Relaxed point defects in SnHg4Cd6Se12 (P-42m)

Each is one defect in a periodic cell, named by the atoms that it adds and removes. Nearby atoms may have rearranged, and its site needn't be the most stable one. Unless it was free, the lattice is the bulk crystal's, which may come from another functional.

One Hg vacancy (Cd48Hg31Se96Sn8, charge -2), relaxed in r2SCAN+rVV10:
183
Lattice="12.1762 12.1762 0 -12.1762 12.1762 0 0 0 17.7996" pbc="T T T"
Sn -6.069 6.079 0.013
Sn 6.063 6.095 0.036
Sn -6.109 12.193 0.013
Sn 0.005 12.169 0.013
Sn 6.114 12.175 0.036
Sn -0.006 18.277 0.013
Sn -0.005 0.068 0.068
Sn 0.002 6.028 0.067
Se 1.658 7.687 1.144
Se 10.52 10.582 1.146
Se 4.456 4.541 1.217
Se -4.475 7.666 1.204
Se 7.702 7.707 1.153
Se -7.698 10.602 1.206
Se -1.582 10.566 1.19
Se 4.477 10.561 1.154
Se 7.723 13.726 1.216
Se -4.504 13.801 1.18
Se 1.615 13.778 1.171
Se 4.507 16.644 1.181
Se -1.611 16.666 1.173
Se 1.585 19.878 1.189
Se 1.312 1.728 1.373
Se -1.307 4.365 1.375
Hg -2.963 5.914 2.584
Hg -9.22 12.345 2.586
Hg -0.003 8.995 2.744
Hg -6.088 9.132 2.745
Hg 6.087 9.131 2.746
Hg -3.062 12.17 2.72
Hg 0 15.219 2.739
Hg 3.058 18.268 2.721
Hg 0.002 21.442 2.743
Hg 3.051 12.151 2.756
Hg -6.178 15.205 2.755
Hg 6.177 15.233 2.754
Hg -3.053 18.287 2.756
Hg 2.815 6.002 2.914
Hg 9.359 12.26 2.919
Se -1.308 1.79 4.113
Se 1.308 4.3 4.116
Se -4.523 4.573 4.332
Se -1.568 7.555 4.298
Se 4.53 7.599 4.27
Se -4.551 10.644 4.319
Se 1.506 10.623 4.291
Se -10.612 10.707 4.299
Se 7.641 10.667 4.271
Se -7.657 13.691 4.331
Se -1.539 13.705 4.305
Se 4.564 13.715 4.293
Se -4.569 16.728 4.294
Se 1.535 16.738 4.306
Se -1.511 19.82 4.29
Se 4.549 19.797 4.317
Cd -0.062 0.128 5.686
Cd 0.061 5.963 5.687
Cd 2.952 3.146 5.756
Cd -6.073 6.093 5.805
Cd 6.071 6.094 5.79
Cd -3.016 9.112 5.827
Cd 3.043 9.121 5.828
Cd 9.13 9.147 5.829
Cd -6.107 12.174 5.805
Cd -0.001 12.165 5.798
Cd 6.101 12.174 5.79
Cd 9.225 15.121 5.755
Cd -3.054 15.228 5.839
Cd 3.051 15.216 5.839
Cd -0.004 18.279 5.798
Cd 3.016 21.328 5.828
Se -1.528 4.568 7.332
Se 4.553 4.565 7.333
Se 1.488 7.564 7.3
Se 7.604 7.606 7.345
Se 4.569 10.661 7.345
Se 10.686 10.705 7.3
Se -10.65 13.698 7.332
Se 7.622 13.702 7.331
Se -4.571 7.618 7.365
Se -7.608 10.648 7.366
Se -1.522 10.662 7.363
Se -4.575 13.687 7.357
Se 1.507 13.696 7.355
Se -1.511 16.747 7.356
Se 4.572 16.756 7.357
Se 1.519 19.781 7.362
Cd -0.002 3.044 8.842
Cd -3.032 6.075 8.863
Cd 3.024 6.088 8.86
Cd -6.09 9.132 8.899
Cd -0.001 9.093 8.852
Cd 6.086 9.133 8.878
Cd -9.147 12.19 8.864
Cd -3.055 12.172 8.896
Cd 3.041 12.175 8.879
Cd 9.147 12.179 8.86
Cd -6.115 15.216 8.866
Cd -0.002 15.221 8.899
Cd 6.111 15.225 8.865
Cd -3.046 18.267 8.879
Cd 3.05 18.27 8.896
Cd -0.004 21.35 8.85
Se -1.515 1.524 10.411
Se -4.569 4.579 10.419
Se 1.51 4.566 10.41
Se -7.602 7.605 10.443
Se -1.526 7.604 10.418
Se 4.559 7.603 10.406
Se 1.502 10.648 10.396
Se -10.655 10.663 10.418
Se -4.579 10.661 10.443
Se 7.614 10.663 10.406
Se -7.611 13.688 10.42
Se -1.524 13.692 10.433
Se 4.574 13.703 10.402
Se -4.578 16.74 10.403
Se 1.52 16.751 10.433
Se -1.507 19.796 10.396
Cd -3.042 3.046 11.936
Cd 3.036 3.045 11.936
Cd 3.037 9.139 11.927
Cd -3.063 15.222 11.947
Cd 3.058 15.222 11.947
Cd -3.042 21.305 11.928
Cd -0.001 0.009 11.961
Cd -6.078 6.084 11.988
Cd -0.004 6.081 11.962
Cd 6.082 6.085 11.953
Cd -9.135 9.142 11.952
Cd -3.046 9.126 11.952
Cd -6.101 12.183 11.989
Cd 0.001 12.162 11.97
Cd 6.09 12.183 11.953
Cd -0.005 18.284 11.97
Se 1.52 1.537 13.483
Se -1.519 4.548 13.483
Se 4.558 4.56 13.47
Se -4.54 7.601 13.507
Se 1.525 7.623 13.469
Se -1.521 10.635 13.493
Se 4.56 10.65 13.463
Se -7.635 10.661 13.507
Se -4.576 13.719 13.504
Se 1.536 13.699 13.478
Se 7.619 13.701 13.47
Se -1.535 16.741 13.476
Se 4.577 16.72 13.503
Se -4.559 19.789 13.464
Se 1.522 19.805 13.494
Se -1.524 22.814 13.468
Hg 6.088 9.13 15.049
Hg 0.002 3.042 15.107
Hg -3.001 6.066 15.093
Hg 3.017 6.076 15.054
Hg -6.087 9.13 15.052
Hg -0.01 9.089 15.088
Hg -9.168 12.196 15.092
Hg -3.045 12.169 15.055
Hg 3.069 12.179 15.068
Hg 9.163 12.184 15.053
Hg -6.137 15.218 15.092
Hg 0.001 15.219 15.051
Hg 6.139 15.219 15.092
Hg -3.064 18.258 15.067
Hg 3.051 18.269 15.054
Hg 0.013 21.35 15.09
Se 1.638 4.47 16.629
Se -7.681 7.684 16.641
Se 4.483 7.692 16.608
Se -4.5 10.585 16.64
Se 1.607 10.574 16.622
Se 7.69 10.575 16.606
Se -1.6 13.776 16.631
Se 4.505 13.777 16.64
Se 10.533 13.797 16.628
Se -4.508 16.667 16.639
Se 1.597 16.669 16.63
Se -1.61 19.87 16.623
Se -4.441 4.465 16.676
Se -1.59 7.674 16.672
Se -10.59 10.598 16.672
Se -7.74 13.805 16.678
